Relaxed surfaces of PtPbBi5Sc5Sr12O36 (P1)

Miller indices refer to the conventional cell with roughly a = 8.2 Å, b = 13.0 Å, c = 8.2 Å, alpha = 89.9°, beta = 89.9°, gamma = 71.2°. A slab's termination, or an adsorbate's site, needn't be the most stable one. Unless it was free, the lattice is the bulk crystal's, which may come from another functional.

A (001) slab (10 Bi, 72 O, 2 Pb, 2 Pt, 10 Sc and 24 Sr atoms), relaxed in r2SCAN with the first 46 atoms held:
120
Lattice="8.2053 0 0 -4.01 12.323 0 0 0 30.098" pbc="T T F"
Sr 6.343 2.214 11.874
Sr 2.256 2.287 11.889
Sr -1.891 6.289 11.859
Sr 2.311 6.257 11.87
O 0.42 10.274 13.548
O 6.201 0.32 13.586
O 0.377 2.031 13.583
O 2.065 4.43 13.556
O 4.483 6.25 13.568
O -1.955 8.562 13.563
Bi 0.034 0.018 13.881
Sc 4.126 0.024 13.882
Sc 0.066 4.132 13.891
Pb 4.166 4.127 13.891
Bi 0.091 8.227 13.862
Sc 4.204 8.22 13.859
O 3.841 1.998 14.197
O 6.272 3.823 14.21
O -0.247 6.189 14.18
O 2.141 7.941 14.186
O 3.9 10.324 14.187
O -1.943 11.993 14.157
Sr 2.011 1.921 15.932
Sr 5.992 2.009 15.895
O 0.493 3.899 15.944
Sr 6.103 5.996 15.897
Sr 2.006 6.058 15.896
O 4.571 8.051 15.936
O -0.129 8.605 15.917
Sr 2.032 10.087 15.888
Sr -2.104 10.157 15.901
O 0.488 12.068 15.94
O 8.008 0.52 15.997
O 3.952 4.51 15.989
O 3.897 2.046 17.632
O 6.254 3.812 17.639
O -0.2 6.177 17.64
O 2.17 7.99 17.622
O 3.863 10.385 17.564
O -1.976 12.002 17.585
Pt 0.05 0.033 17.971
Bi 4.153 0.021 17.966
Bi 0.079 4.118 17.966
Sc 4.189 4.147 17.985
Sc 0.101 8.206 17.958
Bi 4.214 8.257 17.979
O 0.386 3.866 7.691
O 4.021 4.53 7.716
O 4.47 8.109 7.693
O -0.112 8.636 7.722
O 0.427 12.147 7.708
O 8.089 0.341 7.761
Sr 6.157 1.822 7.928
Sr 1.852 1.87 7.937
Sr 2.092 5.92 7.905
Sr 5.931 6.048 7.887
Sr -2.059 10.041 7.859
Sr 1.857 10.082 7.859
O 3.826 2.034 9.411
O 6.219 3.748 9.413
O -0.295 6.156 9.393
O 2.128 7.922 9.397
O 3.766 10.379 9.379
O -2.006 11.941 9.393
Bi 0.034 4.116 9.728
Sc 4.166 4.092 9.718
Sc 0.051 8.187 9.695
Pt 0.026 0.002 9.756
Bi 4.113 0 9.754
Bi 4.16 8.265 9.759
O 2.09 4.45 10.012
O 4.51 6.205 10.024
O -1.993 8.637 10.009
O 6.254 0.45 10.06
O 0.482 1.973 10.076
O 0.458 10.298 10.056
O 4.388 3.772 11.747
O 3.786 0.245 11.766
O -0.317 4.288 11.753
O 0.28 7.832 11.792
O 3.798 8.489 11.772
O -3.762 11.86 11.77
Sr -1.763 10.375 11.88
Sr 2.272 10.471 11.868
O -1.958 8.638 18.216
O 6.272 0.429 18.336
O 0.51 1.995 18.331
O 2.104 4.418 18.309
O 4.515 6.226 18.273
O 0.431 10.321 18.254
O -3.737 11.853 19.895
O 3.83 0.252 19.991
O 4.398 3.902 19.974
O -0.257 4.323 20.016
O 0.358 7.955 19.961
O 3.883 8.514 20.015
Sr -1.771 10.346 20.096
Sr 2.235 10.418 20.093
Sr 6.248 2.233 20.199
Sr 2.258 2.287 20.183
Sr -1.952 6.218 20.208
Sr 2.281 6.221 20.188
O 6.219 0.15 21.706
O 0.183 2.066 21.712
O 2.1 4.266 21.842
O 4.303 6.287 21.804
O -1.925 8.398 21.751
O 0.255 10.307 21.764
Bi 0.081 0.026 21.942
Sc 4.134 0.121 21.994
Sc 0.059 4.21 22.022
Bi 0.15 8.249 21.986
Sc 4.19 8.313 22.001
Pb 4.216 4.166 22.118
O -1.91 12.184 22.142
O 4.052 2.051 22.19
O -0.085 6.229 22.195
O 2.167 8.106 22.246
O 4.038 10.348 22.236
O 6.29 4.026 22.261

A (001) slab (10 Bi, 72 O, 2 Pb, 2 Pt, 10 Sc and 24 Sr atoms), relaxed in r2SCAN with the first 42 atoms held:
120
Lattice="8.2053 0 0 -4.01 12.323 0 0 0 30.1161" pbc="T T F"
Pt 0.05 0.033 12.123
Bi 4.153 0.021 12.118
Bi 0.079 4.118 12.119
Sc 4.189 4.147 12.137
Sc 0.101 8.206 12.11
Bi 4.214 8.257 12.131
O -1.951 8.573 12.427
O 0.399 10.307 12.442
O 6.27 0.37 12.515
O 0.443 1.993 12.532
O 2.113 4.388 12.488
O 4.478 6.211 12.469
O 3.807 0.257 14.15
O 4.435 3.772 14.129
Sr 2.293 10.491 14.144
O -3.716 11.872 14.099
Sr 6.376 2.23 14.213
Sr 2.288 2.303 14.228
O -0.306 4.318 14.155
Sr -1.859 6.305 14.199
Sr 2.344 6.273 14.21
O 0.334 7.85 14.154
O 3.833 8.53 14.154
Sr -1.728 10.388 14.167
O 6.234 0.336 15.926
O 0.41 2.048 15.923
O 2.097 4.447 15.896
O 4.516 6.266 15.907
O -1.923 8.578 15.902
O 0.453 10.29 15.888
Bi 0.066 0.034 16.221
Sc 4.159 0.041 16.222
Sc 0.098 4.149 16.231
Pb 4.199 4.143 16.23
Bi 0.124 8.243 16.202
Sc 4.236 8.236 16.199
O 3.873 2.015 16.537
O -0.214 6.206 16.519
O 2.174 7.957 16.526
O 3.932 10.34 16.527
O -1.91 12.009 16.496
O 6.304 3.839 16.55
O 2.078 4.249 7.844
O -1.954 8.425 7.825
O 0.307 10.257 7.815
O 0.273 2.013 7.866
O 6.209 0.14 7.984
Pb 4.15 4.096 8.002
O 4.326 6.208 7.963
Sc 0.102 4.046 8.072
Sc 4.248 8.144 8.09
Bi 0.066 8.235 8.069
Sc 0.149 12.277 8.103
Bi 0.024 0.017 8.171
O 4.046 1.971 8.285
O 6.266 3.989 8.279
O -0.035 6.184 8.319
O 2.149 8.115 8.3
O 4.115 10.298 8.404
O -1.924 12.178 8.398
Sr 2.1 2.036 9.926
Sr 6.028 2.066 9.941
Sr 6.148 5.999 9.932
Sr 2.121 6.063 9.868
Sr 2.069 10.131 9.938
Sr -2.023 10.177 9.991
O 0.422 3.929 10.073
O 3.97 4.355 10.146
O 4.56 8.043 10.091
O -0.108 8.554 10.1
O 0.432 12.05 10.093
O -0.172 0.545 10.206
O 3.817 10.382 11.746
O 3.866 2.029 11.813
O 6.261 3.766 11.832
O 2.182 7.953 11.797
O -1.98 11.925 11.81
O -0.252 6.168 11.856
Sr 2.034 1.932 18.211
Sr 6.021 2.02 18.193
Sr 6.139 6.006 18.187
Sr 2.05 6.064 18.176
Sr 2.062 10.1 18.177
Sr -2.058 10.158 18.178
O -0.156 0.533 18.315
O 0.528 3.928 18.317
O 4.588 8.06 18.314
O -0.082 8.607 18.266
O 0.51 12.09 18.309
O 4.012 4.523 18.36
O 3.843 2.054 20.031
O -0.238 6.17 20.045
O 2.205 7.903 20.05
O 3.818 10.396 19.991
O -1.962 11.917 20.004
O 6.291 3.734 20.079
Pt 0.073 0.048 20.319
Bi 4.19 0.028 20.319
Bi 0.134 4.115 20.328
Bi 4.26 8.25 20.343
Sc 4.238 4.177 20.397
Sc 0.136 8.254 20.357
O -1.92 8.623 20.62
O 0.479 10.313 20.629
O 6.298 0.421 20.686
O 0.528 1.994 20.698
O 2.162 4.438 20.722
O 4.569 6.217 20.73
Sr -1.881 10.532 22.132
Sr 2.435 10.509 22.132
Sr 2.442 2.265 22.225
Sr 6.36 2.324 22.221
Sr -1.639 6.313 22.19
Sr 2.222 6.445 22.179
O 0.279 7.842 22.338
O -3.794 12.03 22.313
O 3.863 0.177 22.366
O 4.407 3.707 22.381
O -0.189 4.27 22.392
O 3.922 8.531 22.378

A (010) slab (5 Bi, 36 O, 1 Pb, 1 Pt, 5 Sc and 12 Sr atoms), relaxed in r2SCAN with the first 20 atoms held:
60
Lattice="8.1878 0 0 0.0325 8.2052 0 0 0 26.2541" pbc="T T F"
O 6.142 0.277 11.778
O 0.333 2.108 11.88
O 3.769 2.123 11.922
O 2.093 4.53 11.987
Sc 4.097 0.053 12.138
Bi 0.002 0.059 12.167
Bi 4.135 4.165 12.189
Sc 8.202 4.171 12.16
O 6.157 3.776 12.458
O 4.439 6.205 12.505
O 7.915 6.219 12.502
O 2.088 8.036 12.541
Sr 2.039 1.992 14.023
Sr 2.068 6.061 14.093
O 4.435 0.349 14.239
O 7.881 0.389 14.215
O 3.723 3.816 14.318
O 0.346 3.866 14.263
Sr 6.184 6.421 14.315
Sr 6.144 2.237 14.419
O 2.089 0.242 7.873
O 6.143 4.157 7.919
Pb 0.034 4.152 8.041
O 0.119 6.25 7.98
O 4.075 6.222 7.988
Sc 0.059 0.032 8.13
Sc 4.184 4.173 8.143
Bi 4.099 0.05 8.167
O 2.138 4.072 8.324
O 6.15 0.038 8.383
O 4.195 2.095 8.437
O 8.164 2.057 8.371
Sr 2.053 6.1 9.846
Sr 2.039 2.059 9.906
Sr 6.255 6.233 9.938
Sr 6.24 2.248 10.005
O 0.35 7.966 10.135
O 4.433 4.409 10.156
O 7.973 4.398 10.211
O 3.783 7.983 10.18
O 2.067 0.473 16.041
O 6.12 4.525 16.007
O 0.364 6.213 16.061
O 3.707 6.184 16.058
Sc 0.008 0.07 16.302
Bi 4.106 0.103 16.258
Bi 0.104 4.158 16.285
Pt 4.119 4.195 16.325
O 6.176 7.943 16.49
O 7.901 2.135 16.632
O 4.502 2.217 16.594
O 2.169 3.886 16.842
Sr 2.102 6.199 18.068
Sr 6.226 6.208 18.147
Sr 1.958 1.763 18.153
Sr 6.118 2.533 18.269
O 7.948 4.398 18.347
O 4.485 4.456 18.326
O 0.407 8.063 18.305
O 3.86 8.155 18.316

A (110) slab (10 Bi, 72 O, 2 Pb, 2 Pt, 10 Sc and 24 Sr atoms), relaxed in r2SCAN with the first 54 atoms held:
120
Lattice="8.1878 0 0 -0.0087 12.959 0 0 0 30.9055" pbc="T T F"
Sr 6.175 5.095 11.902
O 0.338 9.542 12.037
O 2.1 11.95 12.024
O 3.798 9.57 12.063
O 0.319 3.498 12.22
O 3.748 3.481 12.176
Sr 2.099 1.341 12.856
O 2.08 7.283 12.889
Bi 0.026 7.709 12.991
Sc 4.121 7.735 12.975
O 6.165 8.146 13.078
Sr 6.245 1.066 13.22
O 7.908 11.93 13.694
O 4.5 11.988 13.705
O 4.458 5.829 13.908
O 7.904 5.864 13.938
O 6.168 3.483 14.031
Sr 2.062 10.365 14.131
Sc 0.053 3.798 14.289
Bi 4.138 3.812 14.295
O 2.112 4.18 14.548
Sr 6.226 10.268 14.5
O 0.372 1.833 14.627
O 3.807 1.808 14.68
O 0.357 8.615 14.85
O 3.793 8.58 14.878
Sr 2.062 6.542 15.403
O 2.16 12.44 15.503
Pb 0.062 12.869 15.597
Sc 4.156 12.859 15.606
O 6.157 0.334 15.715
Sr 6.168 6.241 15.758
O 4.543 4.136 16.415
O 7.954 4.159 16.355
O 4.493 10.986 16.519
O 6.181 8.582 16.615
O 7.932 10.948 16.556
Sr 2.078 2.49 16.668
Sc 0.038 8.988 16.899
Bi 4.159 8.958 16.902
Sr 6.246 2.401 17.083
O 3.747 6.826 17.229
O 2.116 9.263 17.187
O 0.37 6.893 17.259
O 0.398 0.85 17.503
O 3.827 0.857 17.468
Sr 2.08 11.692 18.008
O 2.185 4.529 18.125
Bi 0.069 5.077 18.198
Pt 4.159 5.07 18.2
O 6.135 5.607 18.274
Sr 6.231 11.476 18.317
O 4.463 9.289 18.939
O 7.939 9.296 18.952
O 2.083 10.753 7.378
O 6.157 10.93 7.639
Pb 0.028 10.378 7.916
Sc 4.124 10.398 7.961
Sr 6.083 3.608 8.252
O 6.304 6.045 8.535
O 7.934 1.648 8.577
O 4.436 1.612 8.673
Sr 2.12 0.226 8.818
O 8.083 8.553 8.849
O 4.207 8.736 8.813
Bi 4.108 6.433 8.921
Sc 8.161 6.43 9.194
Sr 6.212 0.001 9.389
O 1.964 6.682 9.43
O 3.951 4.262 9.549
O 0.142 4.41 9.517
O 3.866 11.521 9.551
O 0.319 11.559 9.596
Sr 2.078 8.927 10.338
O 2.167 2.015 10.41
Bi 0.085 2.541 10.396
Pt 4.147 2.491 10.427
O 6.11 2.942 10.599
Sr 6.13 8.838 10.559
O 4.449 6.855 11.002
O 7.792 6.838 11.122
O 6.151 11.253 11.321
O 7.949 0.726 11.397
O 4.515 0.752 11.442
Sr 2.133 5.139 11.407
Sc 0.044 11.623 11.717
Bi 4.125 11.622 11.703
O 6.2 0.898 19.128
O 7.929 3.298 19.184
O 4.592 3.378 19.177
Sr 2.084 7.828 19.313
Sc 0.055 1.179 19.544
Bi 4.17 1.193 19.512
Sr 6.222 7.682 19.745
O 2.128 1.549 19.837
O 0.355 12.089 19.8
O 3.842 12.103 19.77
O 3.749 6.058 19.901
O 0.401 6.118 19.967
O 2.117 9.928 20.602
Sr 2.101 3.836 20.776
Bi 0.04 10.261 20.821
Sc 4.164 10.329 20.815
O 6.195 10.707 20.772
Sr 6.317 3.471 21.331
O 7.888 1.352 21.541
O 4.517 1.45 21.515
O 4.318 8.334 21.727
O 8.158 8.387 21.739
O 6.223 6.12 21.773
Sr 2.084 12.844 21.826
Sc 0.121 6.287 21.964
Bi 4.147 6.305 21.976
O 0.243 4.388 22.24
Sr 6.17 12.663 22.219
O 4.031 4.352 22.347
O 2.148 6.773 22.473
O 0.39 11.192 22.628
O 3.79 11.2 22.563
Sr 2.176 9.252 22.99

A (210) slab (15 Bi, 108 O, 3 Pb, 3 Pt, 15 Sc and 36 Sr atoms), relaxed in r2SCAN with the first 84 atoms held:
180
Lattice="8.1878 0 0 -0.0499 24.6467 0 0 0 28.1138" pbc="T T F"
Sr 2.037 10.259 11.802
Sr 2.059 2.11 11.851
Sr 2.047 6.271 11.884
Sr 2.021 14.504 11.885
Sr 2.021 18.532 11.889
Sr 2.049 22.669 11.925
O 0.319 0.27 12.005
O 3.748 0.268 11.958
O 4.43 3.698 12.006
O 7.906 3.7 12.021
O 3.786 8.458 12.044
O 7.913 11.942 12.033
O 0.316 16.646 12.017
O 3.751 16.603 12.032
O 4.459 20.207 11.999
O 7.866 20.155 11.969
Sr 6.198 5.969 12.108
O 0.357 8.44 12.075
O 4.502 11.901 12.083
Sr 6.127 14.106 12.127
Sr 6.175 1.886 12.209
Sr 6.205 10.044 12.168
Sr 6.185 18.324 12.208
Sr 6.195 22.294 12.183
O 0.338 6.061 13.744
O 6.157 7.944 13.676
O 3.706 14.195 13.707
O 6.139 16.055 13.681
O 6.118 24.329 13.717
O 2.08 3.648 13.837
O 3.798 6.08 13.778
O 2.144 11.733 13.83
O 0.328 14.249 13.757
O 2.118 20.067 13.846
O 3.757 22.534 13.803
O 0.322 22.575 13.761
Bi 0.026 4.02 14.068
Sc 4.121 4.049 14.062
Sc 0.046 8.115 14.073
Bi 4.121 8.137 14.071
Bi 0.028 12.229 14.073
Pt 4.118 12.222 14.073
Bi 4.117 16.321 14.072
Sc -0.003 16.35 14.078
Pb 0.021 20.444 14.072
Sc 4.115 20.432 14.078
Sc 0.004 24.546 14.062
Bi 4.088 24.558 14.073
O 4.458 1.946 14.343
O 6.165 4.408 14.29
O 6.093 12.709 14.312
O 6.107 20.809 14.319
O 2.112 0.18 14.428
O 7.904 1.97 14.383
O 7.923 10.213 14.402
O 4.532 10.261 14.449
O 2.075 16.521 14.438
O 7.891 18.318 14.374
O 4.452 18.366 14.35
O 2.1 8.35 14.494
Sr 2.028 22.552 15.905
Sr 2.062 2.15 15.987
Sr 2.062 6.178 15.991
Sr 2.09 10.315 16.028
Sr 2.051 14.403 15.954
Sr 2.038 18.564 15.986
O 3.793 4.249 16.134
O 0.357 4.292 16.119
O 7.908 7.801 16.072
O 4.5 7.853 16.101
O 0.311 12.563 16.107
O 3.739 12.561 16.06
O 4.422 15.991 16.109
O 7.898 15.993 16.123
O 3.777 20.75 16.147
O 7.904 24.235 16.136
Sr 6.168 1.752 16.229
Sr 6.19 18.261 16.211
O 0.348 20.732 16.178
O 4.494 24.194 16.186
Sr 6.226 5.969 16.311
Sr 6.237 9.939 16.285
Sr 6.166 14.178 16.311
Sr 6.196 22.336 16.271
Sr 2.102 22.732 7.892
Sr 1.979 19.058 7.988
O 0.46 20.904 7.986
O 3.739 20.872 7.951
O 4.43 24.218 8.022
O 7.806 24.3 7.953
Sr 6.02 1.519 8.169
Sr 6.16 22.412 8.179
O 6.109 3.719 9.401
O 3.757 1.943 9.51
O 2.035 16.092 9.625
O 0.303 18.354 9.596
O 0.113 2.032 9.675
O 6.113 12.207 9.747
O 3.724 18.38 9.691
O 6.137 20.442 9.656
O 2.113 7.871 9.801
O 3.829 10.247 9.822
O 0.212 10.272 9.785
O 2.108 24.109 9.827
Sc -0.034 20.528 9.91
Bi 4.126 20.451 9.948
Bi 0.027 24.619 9.945
Bi 4.126 4.017 10.015
Pb 0.021 8.161 9.986
Sc 8.128 12.179 10.033
Bi -0.006 16.359 10.021
Pt 4.095 24.567 9.984
Sc 8.155 4.048 10.061
Sc 4.094 8.19 10.057
Bi 4.104 12.257 10.056
Sc 4.067 16.396 10.074
O 6.122 16.582 10.233
O 6.092 0.328 10.289
O 2.061 4.177 10.29
O 8.015 6.018 10.313
O 4.318 6.052 10.319
O 6.111 8.292 10.291
O 4.221 14.311 10.349
O 8.024 14.323 10.312
O 7.917 22.591 10.334
O 2.055 12.458 10.353
O 2.071 20.605 10.357
O 4.407 22.627 10.397
O 3.769 1.834 17.815
O 6.153 3.751 17.814
O 0.228 10.216 17.799
O 3.95 10.176 17.805
O 6.17 12.045 17.794
O 6.151 20.234 17.848
O 0.339 1.879 17.873
O 2.157 7.889 17.922
O 2.076 15.981 17.856
O 0.343 18.36 17.871
O 3.778 18.399 17.859
O 2.135 24.072 17.899
Pb 0.061 8.105 18.15
Sc 4.17 8.059 18.079
Sc 0.071 12.206 18.07
Bi 4.113 12.189 18.088
Bi 4.105 4.004 18.191
Bi 0.012 16.284 18.192
Sc 4.127 16.369 18.246
Sc 0.065 20.389 18.218
Bi 4.097 20.433 18.185
Bi 0.002 24.509 18.176
Pt 4.106 24.53 18.177
Sc 0.076 3.991 18.276
O 6.166 16.739 18.288
O 6.131 0.31 18.377
O 4.523 6.059 18.41
O 2.09 4.015 18.453
O 7.873 6.029 18.456
O 4.302 14.169 18.537
O 8.107 14.192 18.482
O 7.905 22.48 18.462
O 6.15 8.353 18.572
O 4.475 22.557 18.597
O 2.117 12.43 18.686
O 2.091 20.706 18.657
Sr 2.11 1.995 19.929
Sr 2.149 14.691 19.963
Sr 2.062 18.434 19.964
Sr 2.224 22.809 19.973
Sr 6.25 5.515 20.123
O 3.693 16.624 20.145
O 0.378 0.048 20.218
O 3.858 0.146 20.167
Sr 6.149 1.873 20.169
O 4.464 3.637 20.204
O 7.786 3.627 20.186
O 0.366 16.619 20.2
Sr 6.224 18.312 20.152
O 7.835 20.145 20.222
O 4.482 20.194 20.23
Sr 6.287 22.01 20.194

A (100) slab (10 Bi, 72 O, 2 Pb, 2 Pt, 10 Sc and 24 Sr atoms), relaxed in r2SCAN with the first 58 atoms held:
120
Lattice="8.1878 0 0 -0.0412 13.0175 0 0 0 30.959" pbc="T T F"
Bi 4.126 1.238 12.103
Sc 0.006 1.263 12.118
Sr 2.058 7.938 12.066
Sr 6.204 7.501 12.192
O 2.084 1.311 12.513
O 0.278 10.046 12.85
O 3.707 10.059 12.804
O 7.9 3.037 13.018
O 4.461 3.09 13.011
O 2.127 4.863 13.069
Sr 2.018 11.841 13.284
Pb 0.029 5.15 13.402
Sc 4.124 5.137 13.403
Sr 6.134 11.515 13.553
O 6.116 5.418 13.751
O 3.766 7.219 13.806
O 0.33 7.271 13.778
O 4.43 0.281 13.932
O 7.906 0.279 13.946
O 6.127 8.949 14.29
Sr 2.047 2.762 14.626
Sr 6.198 2.404 14.744
Sc 0.012 9.046 14.686
Bi 4.096 9.054 14.699
O 2.071 9.197 15.121
O 0.357 4.76 15.491
O 3.786 4.787 15.467
O 4.417 10.9 15.597
O 7.863 10.91 15.643
O 2.039 12.675 15.654
Sr 2.037 6.573 15.806
Bi -0.015 12.955 15.99
Sc 4.08 12.985 15.994
Sr 6.205 6.253 16.085
O 6.165 0.236 16.322
O 0.338 1.976 16.326
O 3.798 1.983 16.363
O 4.502 8.042 16.59
O 7.913 8.097 16.555
O 6.157 3.785 16.854
Sr 2.021 10.575 17.222
Sc 0.046 3.822 17.285
Bi 4.121 3.844 17.29
Sr 6.127 10.121 17.326
O 2.1 3.912 17.759
O 3.751 12.521 18.023
O 0.316 12.566 18.022
O 2.144 7.333 18.194
O 4.532 5.74 18.318
O 7.923 5.709 18.258
Sr 2.062 1.38 18.495
Bi 0.028 7.727 18.581
Pt 4.118 7.72 18.579
Sr 6.226 1.081 18.732
O 0.328 9.743 18.918
O 3.706 9.708 18.854
O 6.093 8.106 18.96
O 7.908 2.894 19.083
O 4.045 7.813 7.833
O 8.066 0.623 7.893
O 4.159 0.545 8.133
O 2.069 2.371 8.071
Bi 0.021 2.585 8.332
Sc 4.09 2.492 8.357
Sr 2.158 9.12 8.409
O 6.14 2.673 8.571
O 0.268 4.604 8.626
O 3.812 4.546 8.727
Sr 6.027 9.068 8.668
O 8.124 10.631 8.751
O 4.193 10.743 8.948
Sr 1.983 12.985 9.137
O 6.211 6.648 9.197
Bi 4.122 6.428 9.341
Sr 6.105 12.883 9.282
Sc 8.154 6.328 9.597
O 2.03 6.84 9.715
O 0.255 2.295 10.352
O 3.856 2.312 10.368
O 7.935 8.368 10.437
O 4.466 8.517 10.636
O 2.13 10.008 10.589
Sr 2.079 4.005 10.667
Bi 0.002 10.419 10.804
Pt 4.07 10.427 10.845
Sr 6.14 3.689 10.917
O 6.061 10.831 11.048
O 0.362 12.404 11.137
O 3.565 12.334 11.159
O 7.888 5.539 11.326
O 4.395 5.709 11.324
O 6.132 1.038 11.623
O 4.46 2.879 19.104
O 6.115 11.462 19.472
Sr 2.112 5.289 19.823
Sc -0.006 11.588 19.871
Bi 4.093 11.605 19.907
Sr 6.245 4.867 20.005
O 2.05 11.657 20.173
O 7.989 0.445 20.544
O 3.769 7.438 20.596
O 0.31 7.483 20.6
O 4.374 0.432 20.947
O 2.164 2.202 20.973
Sc 4.154 2.591 21.047
Sr 2.053 9.206 21.134
Sr 6.224 9.127 21.209
Pb 0.038 2.525 21.314
O 3.965 4.632 21.429
O 6.088 2.599 21.468
O 0.232 4.683 21.461
O 4.274 10.622 21.719
O 7.969 10.88 21.766
Sr 1.845 13.011 22.157
Sc 0.097 6.425 22.287
O 6.326 6.871 22.329
Sr 6.429 12.886 22.307
Bi 4.066 6.417 22.506
O 1.913 7.097 22.753
O 0.132 1.321 23.076

A (1-10) slab (10 Bi, 72 O, 2 Pb, 2 Pt, 10 Sc and 24 Sr atoms), relaxed in r2SCAN with the first 47 atoms held:
120
Lattice="8.1878 0 0 -0.0737 17.4822 0 0 0 26.971" pbc="T T F"
O 6.125 3.076 11.829
O 6.095 8.841 11.826
O 6.074 14.653 11.759
Sr 2.004 6.039 12.128
Sr 2.03 0.192 12.23
Sc 0.014 2.917 12.231
Bi 4.089 2.935 12.245
Sr 6.173 5.628 12.236
Sc -0.02 8.753 12.224
Bi 4.064 8.753 12.239
Sr 1.986 11.879 12.21
Bi 4.052 14.567 12.224
Sc 8.12 14.582 12.249
Sr 6.101 11.468 12.306
Sr 6.12 17.301 12.31
O 2.01 14.45 12.625
O 2.067 2.788 12.696
O 2.039 8.694 12.681
O 7.875 1.288 13.43
O 4.357 12.898 13.438
O 7.833 12.889 13.45
O 4.467 1.303 13.487
O 4.47 7.007 13.484
O 7.88 7.071 13.477
O 7.826 15.772 13.844
O 7.89 4.176 13.942
O 4.385 10.008 13.864
O 7.831 9.997 13.91
O 4.387 15.823 13.861
O 4.5 4.176 14.009
O 2.112 5.659 14.606
O 2.006 11.573 14.703
O 2.053 17.385 14.701
Pb 0.029 0.012 15.126
Sc 4.124 -0.001 15.122
Sr 6.204 2.656 15.087
Bi -0.005 5.84 15.127
Pt 4.086 5.835 15.123
Sr 6.094 8.542 15.067
Bi -0.048 11.675 15.129
Sc 4.047 11.7 15.145
Sr 6.125 14.438 15.109
Sr 2.058 3.104 15.168
Sr 1.989 8.995 15.175
Sr 1.973 14.811 15.162
O 6.116 0.098 15.558
O 6.092 11.794 15.559
O 4.233 12.842 8.027
O 8.15 3.915 8.274
O 7.976 9.852 8.28
O 8.098 15.637 8.274
O 4.154 3.865 8.488
O 4.103 15.652 8.467
O 4.284 9.944 8.57
Sr 2.175 14.335 8.679
O 2.058 0.261 8.899
O 2.13 6.185 8.92
O 2.073 11.401 8.926
Sr 2.059 2.822 9.066
Sr 6.025 14.431 9.128
Sr 2.045 8.733 9.156
Sr 6.176 2.833 9.294
Sc 4.058 5.535 9.345
Pb 0.068 5.679 9.316
Sr 6.155 8.514 9.406
Bi -0.021 11.48 9.41
Pt 4.057 11.604 9.378
Bi -0.001 17.313 9.387
Sc 3.989 17.276 9.422
O 6.176 0.228 9.456
O 6.09 6.052 9.46
O 6.039 11.864 9.796
O 0.233 13.336 10.234
O 0.22 1.647 10.478
O 0.19 7.596 10.498
O 3.818 7.612 10.55
O 3.814 1.669 10.616
O 3.555 13.24 10.563
O 0.255 4.644 11.159
O 3.856 4.742 11.21
O 0.165 10.528 11.18
O 3.801 10.604 11.156
O 0.163 16.315 11.151
O 3.808 16.358 11.195
O 6.047 6.051 15.636
O 3.773 7.595 16.095
O 0.198 7.63 16.203
O 0.207 13.441 16.21
O 3.78 13.449 16.22
O 0.363 1.76 16.3
O 3.726 1.596 16.548
O 0.257 4.687 16.791
O 3.681 4.651 16.764
O 0.225 10.427 16.8
O 0.116 16.175 16.849
O 3.815 10.357 16.851
O 3.907 16.29 17.065
O 6.22 3.173 17.713
Sr 1.867 0.009 17.946
Bi 4.022 8.55 17.928
O 6.081 8.992 17.894
O 6.085 14.692 17.937
Sr 6.254 17.239 17.913
Sc 0.003 2.659 18.03
Sc -0.012 8.501 17.994
Sc 0.012 14.278 18.027
Bi 3.983 14.414 18.009
Bi 4.029 2.969 18.074
Sr 6.207 5.687 18.058
Sr 6.148 11.567 18.061
Sr 1.909 5.766 18.33
Sr 1.948 11.527 18.292
O 2.034 8.932 18.448
O 1.996 14.842 18.449
O 1.889 3.279 18.53
O 8.053 6.883 18.941
O 8.106 12.614 18.932
O 8.073 0.973 18.953
O 4.157 6.843 18.969
O 4.089 12.69 19.039
